Relaxed point defects in CaGd7SiAl7O24 (P1)

Each is one defect in a periodic cell, named by the atoms that it adds and removes. Nearby atoms may have rearranged, and its site needn't be the most stable one. Unless it was free, the lattice is the bulk crystal's, which may come from another functional.

One interstitial H atom (Al7CaGd7HO24Si, net moment 8 μB), relaxed in r2SCAN with the lattice free:
41
Lattice="-0.0215 0.0112 7.4237 7.4428 0.0047 7.4022 0.0072 7.4536 7.4348" pbc="T T T"
Ca 0.116 0.131 1.941
O 0.032 2.094 3.514
O 1.726 0.01 3.934
O 1.644 2.161 5.653
O 1.761 0.097 7.126
O 3.645 1.73 7.136
O 0.021 5.357 7.154
H 6.944 0.06 7.325
Si 1.858 1.863 7.432
Al 5.588 1.867 7.444
O 0.085 2.113 7.704
O 2.074 3.648 7.683
O 5.558 0.006 7.785
O 2.102 1.615 9.196
Gd 3.819 0.063 9.321
O 5.296 2.115 9.279
Gd 0.154 3.825 9.308
Gd 3.811 3.859 9.285
O 1.588 5.76 9.278
O 2.104 3.716 10.899
O 3.751 5.774 10.868
Al 1.861 1.874 11.131
Al 5.593 1.854 11.13
Al 1.888 5.585 11.127
O 3.71 1.658 11.412
O 0.015 5.351 11.42
O 5.375 3.711 11.456
O 5.866 1.592 13.024
Gd 3.625 3.625 12.995
Gd 7.276 3.626 12.997
O 2.175 5.424 13.007
O 5.394 5.895 13.007
Gd 3.657 7.382 13.014
O 5.391 3.708 14.541
Al 1.843 5.621 14.864
Al 5.587 5.57 14.86
O 3.705 5.729 15.147
O 5.79 5.222 16.704
O 5.788 7.449 18.302
Al 5.585 5.586 18.55
Gd 7.415 7.304 20.246
